Relaxed surfaces of BaSiAg2S4 (I-42m)

Miller indices refer to the conventional cell with roughly a = 6.8 Å, c = 8.0 Å. A slab's termination, or an adsorbate's site, needn't be the most stable one. Unless it was free, the lattice is the bulk crystal's, which may come from another functional.

A (001) slab (6 Ag, 3 Ba, 12 S and 3 Si atoms), relaxed in r2SCAN:
24
Lattice="6.761 0 0 0 6.761 0 0 0 27.9108" pbc="T T F"
S 2.054 2.159 8.67
Ag 0 3.381 8.731
S 4.707 4.603 8.67
Si 3.381 3.381 9.807
Ba 0 0 10.049
S 4.582 2.117 11.081
S 2.179 4.644 11.081
Ag 0 3.381 11.811
Ag 3.381 0 11.896
S 1.237 1.252 12.757
S 5.524 5.509 12.757
Si 0 0 13.955
Ba 3.381 3.381 13.955
S 5.524 1.252 15.154
S 1.237 5.509 15.154
Ag 3.381 0 16.014
Ag 0 3.381 16.1
S 2.179 2.117 16.83
S 4.582 4.644 16.83
Ba 0 0 17.862
Si 3.381 3.381 18.104
S 4.707 2.159 19.241
Ag 0 3.381 19.18
S 2.054 4.603 19.241

A (001) slab (6 Ag, 3 Ba, 12 S and 3 Si atoms), relaxed in r2SCAN with the first 8 atoms held:
24
Lattice="6.761 0 0 0 6.761 0 0 0 27.0965" pbc="T T F"
Ag 3.381 0 11.937
Ag 0 3.381 11.937
S 2.138 2.138 12.751
S 4.623 4.623 12.751
Ba 0 0 13.955
Si 3.381 3.381 13.955
S 4.623 2.138 15.16
S 2.138 4.623 15.16
S 1.27 1.27 8.482
S 5.491 5.491 8.482
Ag 3.381 0 8.932
Ag 0 3.381 8.932
Si 0 0 9.668
Ba 3.381 3.381 10.169
S 5.522 1.239 10.886
S 1.239 5.522 10.886
Ag 3.381 0 16.387
Ag 0 3.381 16.387
S 1.235 1.235 16.588
S 5.526 5.526 16.588
Si 0 0 17.935
Ba 3.381 3.381 17.991
S 5.472 1.289 18.91
S 1.289 5.472 18.91

A (100) slab (8 Ag, 4 Ba, 16 S and 4 Si atoms), relaxed in r2SCAN with the first 12 atoms held:
32
Lattice="6.761 0 0 0 8.0739 0 0 0 28.4265" pbc="T T F"
Si 3.381 0 12.523
Ag 0 2.018 12.523
Ba 3.381 4.037 12.523
Ag 0 6.055 12.523
S 2.138 1.204 13.765
S 4.623 6.87 13.765
S 5.519 2.833 14.661
S 1.242 5.241 14.661
Ba 0 0 15.904
Ag 3.381 2.018 15.904
Si 0 4.037 15.904
Ag 3.381 6.055 15.904
S 5.595 2.699 7.821
S 1.166 5.375 7.821
Si 0 4.037 8.976
Ba 0 0 9.214
Ag 3.542 2.611 9.185
Ag 3.219 5.463 9.185
S 1.302 2.845 10.266
S 5.459 5.228 10.266
S 4.637 1.205 11.295
S 2.124 6.869 11.295
S 1.257 2.832 17.131
S 5.504 5.242 17.131
S 4.683 1.191 18.16
S 2.078 6.882 18.16
Ag 0.162 1.426 19.242
Ba 3.381 4.037 19.213
Ag 6.599 6.648 19.242
Si 3.381 0 19.451
S 2.214 1.338 20.606
S 4.547 6.736 20.606

A (101) slab (12 Ag, 6 Ba, 24 S and 6 Si atoms), relaxed in r2SCAN with the first 22 atoms held:
48
Lattice="6.761 0 0 0 10.5309 0 0 0 31.3508" pbc="T T F"
S 5.519 3.221 12.217
S 2.138 8.486 12.217
Ba 3.381 0.925 13.084
Ba 0 6.19 13.084
S 2.138 3.894 13.95
S 5.519 9.16 13.95
Ag 0 2.472 14.38
Ag 3.381 7.738 14.38
S 1.242 0.475 15.496
S 4.623 5.741 15.496
Si 3.381 4.02 15.675
Si 0 9.285 15.675
S 4.623 2.299 15.855
S 1.242 7.564 15.855
Ag 3.381 0.302 16.971
Ag 0 5.567 16.971
S 2.138 4.145 17.401
S 5.519 9.411 17.401
Ba 0 1.849 18.267
Ba 3.381 7.115 18.267
S 5.519 4.819 19.133
S 2.138 10.084 19.133
Ba 6.725 0.154 8.337
S 5.6 3.037 8.69
S 2.087 8.464 8.715
Ag 0.159 7.232 9.644
Ag 3.483 2.345 9.69
S 1.247 4.936 10.345
Si 3.355 8.417 10.433
S 4.578 10.189 10.384
Si 0.008 3.233 10.463
S 4.665 6.751 10.532
S 1.352 1.537 10.617
Ag 3.447 4.624 11.579
Ag 6.692 9.604 11.668
Ag 3.312 3.701 19.683
Ag 0.067 8.681 19.772
S 4.733 1.237 20.733
S 1.285 6.555 20.818
Si 6.736 4.888 20.917
Si 3.389 10.072 20.888
S 1.197 3.116 20.967
S 4.628 8.369 21.005
Ag 0.103 0.429 21.661
Ag 3.539 6.073 21.706
S 5.468 4.841 22.636
S 2.219 10.268 22.661
Ba 3.345 2.62 23.013

A (211) slab (8 Ag, 4 Ba, 16 S and 4 Si atoms), relaxed in r2SCAN with the first 13 atoms held:
32
Lattice="6.2572 0 0 1.5563 10.4152 0 0 0 26.5165" pbc="T T F"
Ag 3.129 5.486 11.538
S 7.034 6.594 11.678
S 5.775 10.239 11.772
S 4.43 3.273 11.968
Ba 2.605 9.324 12.245
Ag 0.524 2.746 12.953
S 4.138 6.773 13.563
Si 6.257 6.583 13.661
Ag 4.177 0.006 14.369
S 1.825 1.114 14.509
S 6.823 4.759 14.604
S 7.034 8.207 14.8
Ba 3.653 3.843 15.077
S 6.57 7.151 7.904
Si 2.219 7.122 8.604
S 4.375 1.727 8.796
S 3.097 5.301 8.892
Ag 6.26 0.221 9.026
S 3.243 8.859 9.007
Ba 6.205 4.289 9.495
Ag 5.793 8.558 9.866
Si 3.656 1.663 10.782
S 1.533 1.812 10.764
Ag 3.263 7.658 15.826
S 5.118 1.279 16.387
Si 0.975 1.07 16.488
Ag 6.259 4.498 17.443
S 3.054 9.656 17.466
S 4.517 6.173 17.691
Ba 6.148 8.853 17.655
S 1.484 2.608 17.96
Ag 3.042 4.401 18.145
